Relaxed surfaces of CoNi3Ge3Ga (Pmn21)

Miller indices refer to the conventional cell with roughly a = 6.7 Å, b = 5.9 Å, c = 5.3 Å. A slab's termination, or an adsorbate's site, needn't be the most stable one. Unless it was free, the lattice is the bulk crystal's, which may come from another functional.

A (010) slab (4 Co, 4 Ga, 12 Ge and 12 Ni atoms), relaxed in RPBE with the first 22 atoms held:
32
Lattice="5.4672 0 0 0 6.7381 0 0 0 25.2051" pbc="T T F"
Ge 1.106 1.7 5.961
Ge 1.106 5.038 5.961
Ni 2.703 0 6.5
Co 2.628 3.369 6.55
Co 5.411 0 6.984
Ni 5.432 3.369 7.225
Ge 3.797 1.679 7.792
Ge 3.797 5.059 7.792
Ga 1.603 0 8.739
Ge 1.748 3.369 8.802
Ni 0.029 1.746 9.454
Ni 0.029 4.992 9.454
Ni 2.763 1.623 10.166
Ni 2.763 5.115 10.166
Ge 4.482 0 10.817
Ga 4.369 3.369 10.898
Ge 1.05 1.696 11.807
Ge 1.05 5.042 11.807
Ni 2.723 0 12.444
Co 2.678 3.369 12.566
Co 5.412 0 13.101
Ni 5.456 3.369 13.223
Ge 3.822 1.68 13.792
Ge 3.822 5.058 13.792
Ga 1.525 0 14.827
Ge 1.849 3.369 14.913
Ni 0.063 1.927 15.479
Ni 0.063 4.811 15.479
Ni 2.902 1.469 16.059
Ni 2.902 5.269 16.059
Ge 4.704 0 16.501
Ga 4.154 3.369 16.788

A (010) slab (4 Co, 4 Ga, 12 Ge and 12 Ni atoms), relaxed in RPBE with the first 22 atoms held:
32
Lattice="5.4672 0 0 0 6.7381 0 0 0 25.2051" pbc="T T F"
Ga 4.128 3.369 5.859
Ge 4.666 0 6.165
Ni 2.862 1.477 6.601
Ni 2.862 5.261 6.601
Ni 0.036 1.931 7.188
Ni 0.036 4.807 7.188
Ga 1.495 0 7.849
Ge 1.82 3.369 7.784
Ge 3.784 1.673 8.846
Ge 3.784 5.066 8.846
Ni 5.456 3.369 9.482
Co 5.412 0 9.605
Co 2.678 3.369 10.139
Ni 2.723 0 10.261
Ge 1.05 1.696 10.898
Ge 1.05 5.042 10.898
Ga 4.369 3.369 11.807
Ge 4.482 0 11.888
Ni 2.763 1.623 12.539
Ni 2.763 5.115 12.539
Ni 0.029 1.746 13.252
Ni 0.029 4.992 13.252
Ge 1.739 3.369 13.864
Ga 1.601 0 13.961
Ge 3.789 1.681 14.905
Ge 3.789 5.057 14.905
Ni 5.43 3.369 15.46
Co 5.402 0 15.709
Co 2.613 3.369 16.135
Ni 2.698 0 16.201
Ge 1.096 1.7 16.729
Ge 1.096 5.039 16.729

A (010) slab with CO added as an adsorbate (1 C, 4 Co, 4 Ga, 12 Ge, 12 Ni and 1 O atoms), relaxed in RPBE with the first 22 atoms held:
34
Lattice="5.4672 0 0 0 6.7381 0 0 0 25.2051" pbc="T T F"
Ga 4.128 3.369 5.859
Ge 4.666 0 6.165
Ni 2.862 1.477 6.601
Ni 2.862 5.261 6.601
Ni 0.036 1.931 7.188
Ni 0.036 4.807 7.188
Ga 1.495 0 7.849
Ge 1.82 3.369 7.784
Ge 3.784 1.673 8.846
Ge 3.784 5.066 8.846
Ni 5.456 3.369 9.482
Co 5.412 0 9.605
Co 2.678 3.369 10.139
Ni 2.723 0 10.261
Ge 1.05 1.696 10.898
Ge 1.05 5.042 10.898
Ga 4.369 3.369 11.807
Ge 4.482 0 11.888
Ni 2.763 1.623 12.539
Ni 2.763 5.115 12.539
Ni 0.029 1.746 13.252
Ni 0.029 4.992 13.252
Ge 1.746 3.36 13.89
Ga 1.587 6.732 13.925
Ge 3.66 5.06 14.923
Ge 3.953 1.699 14.961
Ni 5.452 3.619 15.49
Co 5.411 6.458 15.691
Ni 2.647 0.191 16.146
Co 2.651 3.121 16.38
Ge 0.819 1.664 16.514
Ge 1.385 5.025 16.762
C 3.342 3.047 18.005
O 3.778 2.992 19.082

A (010) slab with CO added as an adsorbate (1 C, 4 Co, 4 Ga, 12 Ge, 12 Ni and 1 O atoms), relaxed in RPBE with the first 22 atoms held:
34
Lattice="5.4672 0 0 0 6.7381 0 0 0 25.2051" pbc="T T F"
Ge 1.106 1.7 5.961
Ge 1.106 5.038 5.961
Ni 2.703 0 6.5
Co 2.628 3.369 6.55
Co 5.411 0 6.984
Ni 5.432 3.369 7.225
Ge 3.797 1.679 7.792
Ge 3.797 5.059 7.792
Ga 1.603 0 8.739
Ge 1.748 3.369 8.802
Ni 0.029 1.746 9.454
Ni 0.029 4.992 9.454
Ni 2.763 1.623 10.166
Ni 2.763 5.115 10.166
Ge 4.482 0 10.817
Ga 4.369 3.369 10.898
Ge 1.05 1.696 11.807
Ge 1.05 5.042 11.807
Ni 2.723 0 12.444
Co 2.678 3.369 12.566
Co 5.412 0 13.101
Ni 5.456 3.369 13.223
Ge 3.83 1.679 13.767
Ge 3.793 5.068 13.821
Ga 1.568 6.67 14.797
Ge 1.843 3.379 14.894
Ni 0.084 1.908 15.448
Ni 0.034 4.806 15.436
Ni 2.876 1.465 16.019
Ge 4.699 0.003 16.425
Ni 2.807 5.276 16.376
Ga 4.162 3.347 16.718
C 2.209 5.278 18.064
O 1.804 5.315 19.15

A (010) slab (4 Co, 4 Ga, 12 Ge and 12 Ni atoms), relaxed in RPBE with the first 22 atoms held:
32
Lattice="5.4672 0 0 0 6.7381 0 0 0 25.2051" pbc="T T F"
Ga 4.128 3.369 5.859
Ge 4.666 0 6.165
Ni 2.862 1.477 6.601
Ni 2.862 5.261 6.601
Ni 0.036 1.931 7.188
Ni 0.036 4.807 7.188
Ga 1.495 0 7.849
Ge 1.82 3.369 7.784
Ge 3.784 1.673 8.846
Ge 3.784 5.066 8.846
Ni 5.456 3.369 9.482
Co 5.412 0 9.605
Co 2.678 3.369 10.139
Ni 2.723 0 10.261
Ge 1.05 1.696 10.898
Ge 1.05 5.042 10.898
Ga 4.369 3.369 11.807
Ge 4.482 0 11.888
Ni 2.763 1.623 12.539
Ni 2.763 5.115 12.539
Ni 0.029 1.746 13.252
Ni 0.029 4.992 13.252
Ge 1.725 3.365 13.874
Ga 1.596 6.734 13.951
Ge 3.654 5.073 14.951
Ge 4.071 1.681 15.062
Ni 5.448 3.659 15.547
Co 5.432 6.456 15.722
Co 2.59 3.127 16.097
Ni 2.638 0.238 16.159
Ge 0.835 1.691 16.616
Ge 1.462 5.03 16.799
